Relaxed point defects in Bi2O2S (Pnnm)

Each is one defect in a periodic cell, named by the atoms that it adds and removes. Nearby atoms may have rearranged, and its site needn't be the most stable one. Unless it was free, the lattice is the bulk crystal's, which may come from another functional.

Mo in place of one Bi atom (Bi31MoO32S16, charge +3), loosely relaxed in r2SCAN:
80
Lattice="-7.8404 0 7.6979 -7.8404 0 -7.6979 0 -11.9647 0" pbc="T T T"
S -6.438 -6.32 -6.187
O -7.423 -8.994 -5.903
O -8.198 -3.012 -5.772
Bi -6.332 -1.8 -5.812
Bi -9.241 -10.262 -5.68
S -11.676 -11.835 -3.874
S -7.833 -11.814 -3.923
O -9.41 -8.942 -3.872
Bi -11.245 -7.732 -3.861
O -6.239 -2.997 -3.862
O -5.514 -8.949 -3.808
Bi -7.308 -7.68 -3.806
Bi -8.275 -4.21 -3.824
Bi -4.264 -4.228 -3.75
O -10.16 -2.977 -3.827
Bi -13.116 -10.364 -2.098
S -6.019 -5.908 -2.03
S -2.288 -5.711 -1.981
Bi -9.291 -10.245 -1.91
Bi -5.364 -10.192 -1.865
O -11.42 -9.001 -1.931
O -7.477 -8.993 -1.869
S -9.959 -5.963 -1.882
O -12.102 -2.982 -1.876
O -8.188 -2.959 -1.919
O -4.274 -2.953 -1.941
Bi -10.255 -1.726 -1.891
Bi -6.292 -1.734 -1.896
O -3.494 -8.985 -1.846
Bi -2.337 -1.718 -1.842
O -13.5 -9.072 0.001
O -9.446 -8.91 -0.001
O -5.491 -8.844 -0.004
O -1.244 -8.481 -0.016
Mo -15.043 -8.135 0.003
Bi -11.237 -7.688 0.007
Bi -7.391 -7.7 0.002
Bi -3.385 -7.653 0.006
Bi -0.444 -4.394 -0.006
Bi -4.298 -4.251 -0.004
Bi -12.117 -4.225 -0.003
Bi -8.238 -4.247 -0.006
O -14.091 -3.097 0.005
O -10.144 -3.03 0.002
O -6.224 -2.97 0.002
O -2.358 -3.008 -0.001
S -0.241 -0.214 -0.005
S -4.024 -0.116 -0.008
S -11.847 -0.041 -0.003
S -7.92 -0.029 -0.003
O -3.493 -8.981 1.844
Bi -9.285 -10.245 1.909
Bi -5.362 -10.192 1.854
O -11.413 -9.013 1.936
O -7.475 -8.99 1.87
S -9.96 -5.957 1.883
O -12.105 -2.979 1.873
O -8.184 -2.956 1.913
O -4.274 -2.953 1.935
Bi -10.262 -1.724 1.905
Bi -6.294 -1.736 1.914
Bi -2.332 -1.73 1.857
S -6.022 -5.907 2.03
S -2.287 -5.718 1.971
Bi -13.115 -10.37 2.08
Bi -4.273 -4.223 3.743
O -5.512 -8.944 3.794
Bi -7.308 -7.675 3.808
Bi -8.276 -4.21 3.809
O -10.158 -2.978 3.829
S -11.702 -11.865 3.861
S -7.816 -11.806 3.921
O -9.408 -8.941 3.869
Bi -11.249 -7.738 3.871
O -6.234 -2.995 3.867
Bi -9.231 -10.248 5.69
O -8.195 -3.012 5.768
Bi -6.34 -1.793 5.837
O -7.405 -8.988 5.9
S -6.44 -6.314 6.183

Mo in place of one Bi atom (Bi31MoO32S16, charge +1, atomic moments summing to 1.8 μB), loosely relaxed in r2SCAN:
80
Lattice="-7.8404 0 7.6979 -7.8404 0 -7.6979 0 -11.9647 0" pbc="T T T"
S -6.313 -6.23 -6.085
O -7.444 -9.021 -5.856
Bi -9.267 -10.231 -5.76
O -8.163 -2.996 -5.767
Bi -6.298 -1.78 -5.787
S -11.745 -11.936 -3.856
S -7.86 -11.873 -3.923
O -9.453 -8.957 -3.877
Bi -11.278 -7.735 -3.858
Bi -7.333 -7.691 -3.858
O -6.206 -3.006 -3.851
S -3.921 -11.957 -3.847
O -5.536 -8.958 -3.833
Bi -8.254 -4.23 -3.824
Bi -4.255 -4.239 -3.766
O -10.136 -2.988 -3.845
Bi -13.225 -10.288 -1.99
S -6 -5.93 -2.019
S -2.221 -5.769 -1.955
Bi -9.322 -10.247 -1.93
Bi -5.39 -10.214 -1.885
O -11.436 -8.999 -1.929
O -7.506 -9.005 -1.887
O -3.543 -8.981 -1.868
S -9.949 -5.932 -1.91
O -12.082 -2.997 -1.896
O -8.163 -2.962 -1.923
O -4.241 -2.96 -1.939
Bi -10.262 -1.713 -1.912
Bi -6.283 -1.732 -1.91
Bi -2.336 -1.707 -1.877
O -13.426 -9 -0.003
O -9.48 -8.937 -0.002
O -5.534 -8.894 -0.003
O -1.351 -8.613 -0.001
Mo -15.088 -7.961 0.005
Bi -11.315 -7.732 0.006
Bi -7.41 -7.726 0.001
Bi -3.386 -7.659 0.006
Bi -0.388 -4.349 -0.012
Bi -12.098 -4.241 -0.005
Bi -8.238 -4.244 -0.004
Bi -4.274 -4.241 -0.004
O -14.053 -3.073 0.004
O -10.127 -3.018 0.003
O -6.195 -2.973 0.001
O -2.328 -2.995 0
S -11.82 -0.061 -0.001
S -3.989 -0.062 -0.008
S -0.134 -0.139 -0.002
S -7.889 -0.011 -0.001
Bi -9.317 -10.246 1.921
Bi -5.39 -10.212 1.877
O -11.433 -9.002 1.932
O -7.504 -9 1.89
O -3.545 -8.978 1.868
S -9.954 -5.921 1.91
O -12.083 -2.994 1.894
O -8.159 -2.957 1.918
O -4.242 -2.96 1.933
Bi -10.268 -1.708 1.924
Bi -6.282 -1.729 1.925
Bi -2.33 -1.714 1.892
Bi -13.223 -10.288 1.972
S -6.016 -5.914 2.019
S -2.232 -5.765 1.955
Bi -4.267 -4.243 3.749
O -5.54 -8.955 3.824
Bi -8.249 -4.229 3.804
O -10.132 -2.989 3.847
S -7.843 -11.862 3.912
O -9.45 -8.955 3.871
Bi -11.283 -7.741 3.869
Bi -7.338 -7.688 3.869
O -6.204 -3.001 3.854
Bi -9.257 -10.229 5.756
O -8.159 -2.999 5.766
Bi -6.301 -1.775 5.81
O -7.44 -9.008 5.854
S -6.304 -6.22 6.086

Mo in place of one Bi atom (Bi31MoO32S16, charge +2, atomic moments summing to 0.9 μB), loosely relaxed in r2SCAN:
80
Lattice="-7.8404 0 7.6979 -7.8404 0 -7.6979 0 -11.9647 0" pbc="T T T"
S -6.4 -6.274 -6.169
O -7.426 -8.993 -5.879
O -8.177 -3.007 -5.766
Bi -6.319 -1.787 -5.801
Bi -9.265 -10.229 -5.731
S -11.692 -11.874 -3.864
S -7.829 -11.849 -3.907
O -9.422 -8.947 -3.872
O -6.222 -3.007 -3.857
O -5.524 -8.953 -3.819
Bi -11.258 -7.734 -3.848
Bi -7.323 -7.688 -3.821
Bi -8.261 -4.217 -3.829
Bi -4.258 -4.226 -3.754
O -10.147 -2.99 -3.836
Bi -13.173 -10.328 -2.045
S -6.007 -5.919 -2.02
S -2.248 -5.759 -1.961
Bi -9.302 -10.252 -1.927
Bi -5.374 -10.209 -1.878
O -11.422 -9.014 -1.932
O -7.484 -9 -1.883
O -3.512 -8.992 -1.868
S -9.946 -5.974 -1.883
O -12.095 -2.996 -1.891
O -8.175 -2.962 -1.924
O -4.255 -2.955 -1.943
Bi -10.263 -1.725 -1.9
Bi -6.296 -1.726 -1.903
Bi -2.34 -1.704 -1.858
O -13.485 -9.103 -0.002
O -9.452 -8.929 -0.001
O -5.503 -8.876 -0.003
O -1.306 -8.637 -0.003
Mo -15.049 -8.074 0.012
Bi -11.249 -7.709 0.006
Bi -7.391 -7.719 0.005
Bi -3.368 -7.671 0.008
Bi -0.418 -4.371 -0.016
Bi -12.118 -4.233 -0.008
Bi -8.232 -4.243 -0.004
Bi -4.288 -4.239 -0.006
O -14.074 -3.083 0.003
O -10.136 -3.03 0.001
O -6.209 -2.974 0
O -2.341 -2.996 -0.003
S -0.188 -0.186 -0.004
S -11.839 -0.073 -0.003
S -3.994 -0.086 -0.006
S -7.909 -0.035 -0.004
Bi -9.292 -10.249 1.926
Bi -5.375 -10.207 1.875
O -11.418 -9.02 1.938
O -7.482 -8.995 1.885
O -3.513 -8.987 1.87
S -9.951 -5.964 1.881
O -12.097 -2.993 1.886
O -8.171 -2.957 1.916
O -4.255 -2.955 1.934
Bi -10.272 -1.717 1.91
Bi -6.297 -1.723 1.918
Bi -2.333 -1.718 1.871
Bi -13.168 -10.335 2.029
S -6.014 -5.909 2.016
S -2.256 -5.757 1.955
Bi -4.273 -4.228 3.741
O -5.527 -8.946 3.812
Bi -7.324 -7.675 3.841
Bi -8.259 -4.215 3.812
O -10.144 -2.989 3.835
S -11.717 -11.909 3.855
S -7.806 -11.834 3.902
O -9.421 -8.945 3.869
Bi -11.26 -7.739 3.863
O -6.22 -3.001 3.858
Bi -9.253 -10.217 5.738
O -8.176 -3.004 5.76
Bi -6.324 -1.78 5.825
O -7.421 -8.971 5.882
S -6.375 -6.262 6.152

Mo in place of one Bi atom (Bi31MoO32S16, charge +4, atomic moments summing to 0.7 μB), loosely relaxed in r2SCAN:
80
Lattice="-7.8404 0 7.6979 -7.8404 0 -7.6979 0 -11.9647 0" pbc="T T T"
O -7.43 -9.019 -5.887
O -8.21 -3.005 -5.773
Bi -6.351 -1.795 -5.825
Bi -9.264 -10.294 -5.666
S -11.623 -11.807 -3.898
S -7.81 -11.818 -3.901
O -9.382 -8.914 -3.869
Bi -11.241 -7.727 -3.867
O -6.241 -2.994 -3.876
O -5.516 -8.95 -3.812
Bi -7.329 -7.725 -3.761
Bi -8.284 -4.204 -3.822
Bi -4.258 -4.201 -3.76
O -10.162 -2.974 -3.829
Bi -13.102 -10.378 -2.107
S -6.03 -5.916 -2.003
S -2.292 -5.719 -1.973
Bi -9.295 -10.236 -1.897
Bi -5.354 -10.203 -1.867
O -11.411 -9.003 -1.936
O -3.495 -8.993 -1.86
O -7.482 -8.949 -1.909
S -9.959 -5.964 -1.886
O -12.087 -2.952 -1.883
O -8.188 -2.95 -1.925
O -4.283 -2.948 -1.945
Bi -10.245 -1.697 -1.902
Bi -6.304 -1.724 -1.908
Bi -2.357 -1.712 -1.845
S -14.29 -6.362 -1.311
S -7.882 -11.943 -0.004
O -13.518 -9.176 -0.003
O -9.42 -8.9 -0.001
O -5.502 -8.848 -0.004
O -1.278 -8.615 -0.017
Mo -15.075 -8.262 0.001
Bi -11.22 -7.691 0.005
Bi -3.372 -7.68 0.006
Bi -7.357 -7.649 0.004
Bi -0.525 -4.361 -0.006
Bi -4.336 -4.252 -0.004
Bi -12.073 -4.164 -0.002
Bi -8.231 -4.227 -0.006
O -14.085 -3.096 0.005
O -10.129 -2.994 0.002
O -6.236 -2.957 0.003
O -2.38 -3.002 -0.001
S -0.251 -0.203 -0.003
S -4.013 -0.094 -0.007
S -11.804 -0.03 0
S -14.275 -6.37 1.308
Bi -9.29 -10.236 1.896
Bi -5.353 -10.203 1.854
O -11.406 -9.011 1.939
O -3.494 -8.99 1.857
O -7.479 -8.948 1.912
S -9.964 -5.957 1.883
O -12.089 -2.949 1.88
O -8.186 -2.948 1.921
O -4.283 -2.947 1.941
Bi -10.249 -1.694 1.914
Bi -6.306 -1.725 1.929
Bi -2.353 -1.721 1.858
S -6.033 -5.915 2.007
S -2.288 -5.728 1.964
Bi -13.099 -10.382 2.09
O -5.512 -8.95 3.8
Bi -7.326 -7.726 3.769
Bi -8.284 -4.206 3.808
Bi -4.268 -4.199 3.752
O -10.161 -2.974 3.831
S -11.648 -11.829 3.883
S -7.799 -11.815 3.896
O -9.382 -8.913 3.866
Bi -11.246 -7.731 3.875
O -6.238 -2.994 3.879
Bi -9.258 -10.284 5.673
O -8.207 -3.007 5.769
Bi -6.358 -1.789 5.849
O -7.417 -9.021 5.882

Mo in place of one Bi atom (Bi31MoO32S16, charge +4, atomic moments summing to 0.7 μB), loosely relaxed in HSE06:
80
Lattice="-7.8404 0 7.6979 -7.8404 0 -7.6979 0 -11.9647 0" pbc="T T T"
O -7.421 -9.019 -5.883
O -8.226 -3.012 -5.764
Bi -6.39 -1.804 -5.83
Bi -9.219 -10.304 -5.643
S -11.604 -11.788 -3.887
S -7.793 -11.807 -3.903
O -9.364 -8.915 -3.87
Bi -11.207 -7.737 -3.864
O -6.253 -2.995 -3.871
O -5.491 -8.944 -3.81
Bi -8.317 -4.184 -3.815
O -10.179 -2.967 -3.828
Bi -7.299 -7.735 -3.749
Bi -4.279 -4.186 -3.736
Bi -13.059 -10.378 -2.128
S -6.034 -5.909 -1.994
S -2.321 -5.692 -1.962
Bi -9.261 -10.235 -1.889
Bi -5.321 -10.204 -1.864
O -11.39 -9 -1.944
O -3.481 -8.992 -1.863
O -7.465 -8.948 -1.91
S -9.958 -5.979 -1.88
O -12.103 -2.951 -1.882
O -8.202 -2.947 -1.921
O -4.297 -2.939 -1.94
Bi -10.279 -1.7 -1.897
Bi -6.329 -1.736 -1.9
Bi -2.376 -1.708 -1.828
S -14.319 -6.382 -1.277
S -7.878 -11.931 -0.004
O -13.538 -9.181 -0.003
O -9.407 -8.905 0
O -5.483 -8.853 -0.004
O -1.251 -8.616 -0.014
Mo -15.062 -8.281 0.002
Bi -11.165 -7.665 0.005
Bi -3.333 -7.694 0.007
Bi -7.323 -7.649 0.004
Bi -0.577 -4.384 -0.008
Bi -4.364 -4.254 -0.005
Bi -8.264 -4.221 -0.006
Bi -12.098 -4.148 -0.003
O -14.093 -3.098 0.005
O -10.149 -2.998 0.001
O -6.25 -2.956 0.002
O -2.394 -2.995 0
S -0.278 -0.251 -0.008
S -4.037 -0.108 -0.009
S -11.809 -0.028 0
S -14.304 -6.388 1.275
Bi -2.369 -1.717 1.843
Bi -9.256 -10.234 1.889
Bi -5.319 -10.203 1.851
O -11.384 -9.007 1.947
O -3.481 -8.988 1.859
O -7.462 -8.946 1.912
S -9.963 -5.97 1.877
O -12.107 -2.95 1.88
O -8.2 -2.945 1.917
O -4.295 -2.938 1.937
Bi -10.285 -1.697 1.906
Bi -6.332 -1.738 1.921
S -6.037 -5.906 1.997
S -2.316 -5.699 1.951
Bi -13.056 -10.383 2.11
Bi -4.29 -4.186 3.731
O -5.49 -8.945 3.799
Bi -7.299 -7.736 3.757
Bi -8.317 -4.186 3.804
O -10.178 -2.969 3.827
S -11.63 -11.812 3.874
S -7.78 -11.802 3.899
O -9.364 -8.915 3.868
Bi -11.212 -7.742 3.876
O -6.25 -2.994 3.871
Bi -9.213 -10.294 5.652
O -8.224 -3.013 5.761
O -7.409 -9.02 5.878
Bi -6.397 -1.8 5.854

Mo in place of one Bi atom (Bi31MoO32S16, charge +3), relaxed in HSE06:
80
Lattice="-7.8404 0 7.6979 -7.8404 0 -7.6979 0 -11.9647 0" pbc="T T T"
S -6.467 -6.334 -6.213
O -7.413 -8.998 -5.904
O -8.214 -3.018 -5.766
Bi -6.37 -1.812 -5.817
Bi -9.196 -10.276 -5.653
S -11.647 -11.813 -3.866
S -7.809 -11.796 -3.925
O -9.392 -8.949 -3.87
Bi -11.207 -7.742 -3.859
O -6.254 -2.992 -3.861
O -5.484 -8.938 -3.812
Bi -7.265 -7.678 -3.812
Bi -8.31 -4.19 -3.823
O -10.177 -2.969 -3.826
Bi -4.292 -4.213 -3.726
Bi -13.065 -10.366 -2.112
S -6.018 -5.907 -2.044
S -2.322 -5.685 -1.978
Bi -9.252 -10.241 -1.906
Bi -5.332 -10.18 -1.866
O -11.39 -9.001 -1.933
O -7.451 -8.996 -1.866
S -9.957 -5.975 -1.873
O -12.122 -2.98 -1.87
O -8.204 -2.958 -1.915
O -4.292 -2.947 -1.933
Bi -10.293 -1.732 -1.888
Bi -6.324 -1.745 -1.88
O -3.479 -8.977 -1.848
Bi -2.361 -1.716 -1.821
O -13.518 -9.075 0
O -9.422 -8.906 -0.001
O -5.47 -8.851 -0.004
O -1.214 -8.467 -0.013
Mo -15.034 -8.157 0.004
Bi -11.187 -7.668 0.006
Bi -7.361 -7.712 0.002
Bi -3.346 -7.662 0.006
Bi -0.481 -4.42 -0.008
Bi -12.15 -4.213 -0.004
Bi -8.285 -4.244 -0.005
Bi -4.32 -4.245 -0.004
O -14.108 -3.105 0.005
O -10.166 -3.037 0.002
O -6.238 -2.971 0.003
O -2.376 -3.006 0
S -0.283 -0.266 -0.008
S -11.867 -0.053 -0.002
S -4.062 -0.144 -0.008
S -7.927 -0.036 -0.004
O -3.478 -8.973 1.844
Bi -2.353 -1.728 1.841
Bi -9.246 -10.239 1.906
Bi -5.329 -10.178 1.857
O -11.384 -9.013 1.937
O -7.45 -8.992 1.866
S -9.961 -5.965 1.871
O -12.125 -2.977 1.867
O -8.202 -2.956 1.91
O -4.291 -2.946 1.929
Bi -10.299 -1.728 1.902
Bi -6.326 -1.748 1.9
S -6.023 -5.903 2.042
S -2.322 -5.689 1.965
Bi -13.063 -10.373 2.093
Bi -4.304 -4.212 3.722
S -11.675 -11.844 3.849
O -5.484 -8.933 3.8
Bi -7.266 -7.672 3.815
Bi -8.312 -4.19 3.81
O -10.175 -2.97 3.825
S -7.792 -11.785 3.924
O -9.39 -8.949 3.867
Bi -11.211 -7.748 3.87
O -6.25 -2.989 3.862
Bi -9.186 -10.264 5.662
O -8.212 -3.02 5.763
Bi -6.38 -1.807 5.843
O -7.398 -8.99 5.901
S -6.467 -6.329 6.212

Mo in place of one Bi atom (Bi31MoO32S16, charge +2, atomic moments summing to 0.9 μB), relaxed in HSE06:
80
Lattice="-7.8404 0 7.6979 -7.8404 0 -7.6979 0 -11.9647 0" pbc="T T T"
S -6.431 -6.29 -6.194
O -7.4 -9.007 -5.886
O -8.198 -3.011 -5.763
Bi -6.361 -1.792 -5.804
Bi -9.213 -10.24 -5.71
S -11.68 -11.871 -3.857
S -7.822 -11.837 -3.912
O -9.398 -8.953 -3.874
O -6.242 -3.003 -3.855
O -5.492 -8.944 -3.824
Bi -11.215 -7.745 -3.847
Bi -7.275 -7.684 -3.824
Bi -8.3 -4.198 -3.828
O -10.171 -2.983 -3.837
Bi -4.292 -4.213 -3.735
Bi -13.128 -10.323 -2.049
S -6.009 -5.919 -2.038
S -2.286 -5.73 -1.959
Bi -9.255 -10.25 -1.926
Bi -5.335 -10.198 -1.878
O -11.393 -9.014 -1.934
O -7.456 -9.002 -1.882
O -3.488 -8.992 -1.87
S -9.945 -5.981 -1.879
O -12.118 -2.994 -1.887
O -8.196 -2.962 -1.922
O -4.276 -2.949 -1.936
Bi -10.308 -1.723 -1.901
Bi -6.335 -1.738 -1.893
Bi -2.37 -1.701 -1.846
O -13.475 -9.109 0
O -9.423 -8.923 -0.001
O -5.478 -8.881 -0.004
O -1.269 -8.63 -0.003
Mo -15.029 -8.099 0.012
Bi -11.2 -7.696 0.006
Bi -7.356 -7.729 0.005
Bi -3.311 -7.674 0.01
Bi -0.458 -4.387 -0.018
Bi -12.152 -4.22 -0.009
Bi -8.285 -4.236 -0.004
Bi -4.312 -4.233 -0.006
O -14.093 -3.085 0.003
O -10.165 -3.036 0
O -6.229 -2.972 0
O -2.363 -2.995 -0.002
S -0.22 -0.228 -0.007
S -11.857 -0.091 -0.003
S -4.018 -0.104 -0.009
S -7.908 -0.033 -0.005
Bi -9.245 -10.245 1.926
Bi -5.337 -10.193 1.875
O -11.389 -9.019 1.939
O -7.452 -8.997 1.882
O -3.49 -8.985 1.87
S -9.953 -5.967 1.876
O -12.121 -2.991 1.881
O -8.193 -2.957 1.914
O -4.276 -2.949 1.929
Bi -10.318 -1.714 1.911
Bi -6.335 -1.737 1.91
Bi -2.359 -1.716 1.861
Bi -13.124 -10.328 2.032
S -6.02 -5.907 2.035
S -2.296 -5.729 1.952
Bi -4.307 -4.219 3.721
S -11.699 -11.906 3.849
O -5.496 -8.938 3.817
Bi -7.273 -7.67 3.848
Bi -8.3 -4.196 3.811
O -10.169 -2.982 3.834
S -7.797 -11.82 3.908
O -9.396 -8.951 3.871
Bi -11.218 -7.75 3.864
O -6.24 -2.998 3.853
Bi -9.204 -10.225 5.718
O -8.196 -3.011 5.757
Bi -6.367 -1.788 5.828
O -7.396 -8.98 5.89
S -6.402 -6.282 6.18

Mo in place of one Bi atom (Bi31MoO32S16, charge +1, atomic moments summing to 1.8 μB), loosely relaxed in HSE06:
80
Lattice="-7.8404 0 7.6979 -7.8404 0 -7.6979 0 -11.9647 0" pbc="T T T"
S -6.346 -6.273 -6.107
O -7.396 -9.061 -5.856
O -8.19 -2.997 -5.769
Bi -6.341 -1.785 -5.791
Bi -9.187 -10.262 -5.725
S -7.875 -11.864 -3.931
O -9.425 -8.968 -3.876
Bi -11.23 -7.751 -3.863
Bi -7.273 -7.684 -3.883
O -6.229 -3.005 -3.853
O -5.493 -8.949 -3.84
Bi -8.306 -4.206 -3.813
O -10.17 -2.98 -3.848
S -11.738 -0.009 -3.847
Bi -4.295 -4.227 -3.741
S -6.001 -5.924 -2.059
Bi -13.185 -10.273 -1.986
S -2.27 -5.725 -1.955
Bi -9.266 -10.239 -1.928
Bi -5.35 -10.188 -1.873
O -11.404 -8.998 -1.926
O -7.466 -9.01 -1.883
O -3.518 -8.972 -1.873
S -9.94 -5.915 -1.898
O -12.115 -2.991 -1.889
O -8.181 -2.963 -1.924
O -4.274 -2.96 -1.931
Bi -10.322 -1.699 -1.915
Bi -6.324 -1.742 -1.892
Bi -2.384 -1.7 -1.874
O -13.393 -9.014 0
O -9.444 -8.922 -0.002
O -5.507 -8.903 -0.003
O -1.272 -8.544 -0.003
Mo -15.034 -7.968 0.004
Bi -11.268 -7.722 0.005
Bi -7.372 -7.743 0
Bi -3.283 -7.646 0.006
Bi -0.444 -4.334 -0.015
Bi -12.133 -4.219 -0.006
Bi -8.318 -4.244 -0.007
Bi -4.306 -4.235 -0.006
O -14.079 -3.07 0.002
O -10.168 -3.03 0.002
O -6.21 -2.966 0
O -2.357 -3.004 -0.001
S -0.167 -0.161 -0.007
S -11.838 -0.106 -0.002
S -4.031 -0.108 -0.011
S -7.897 -0.01 -0.004
Bi -9.26 -10.236 1.924
Bi -5.348 -10.185 1.868
O -11.4 -8.999 1.931
O -7.463 -9.005 1.885
O -3.519 -8.965 1.872
S -9.943 -5.904 1.899
O -12.116 -2.988 1.887
O -8.179 -2.961 1.918
O -4.274 -2.961 1.927
Bi -10.33 -1.69 1.927
Bi -6.324 -1.742 1.91
Bi -2.375 -1.712 1.891
Bi -13.184 -10.272 1.969
S -2.28 -5.726 1.957
S -6.012 -5.914 2.06
Bi -4.307 -4.234 3.73
O -5.497 -8.947 3.832
Bi -8.308 -4.207 3.794
O -10.169 -2.981 3.846
S -11.756 -0.035 3.843
S -7.858 -11.854 3.922
O -9.422 -8.965 3.873
Bi -11.236 -7.756 3.876
Bi -7.277 -7.683 3.891
O -6.228 -3 3.852
Bi -9.182 -10.253 5.727
O -8.187 -3.002 5.767
Bi -6.346 -1.784 5.81
O -7.39 -9.048 5.854
S -6.34 -6.265 6.111
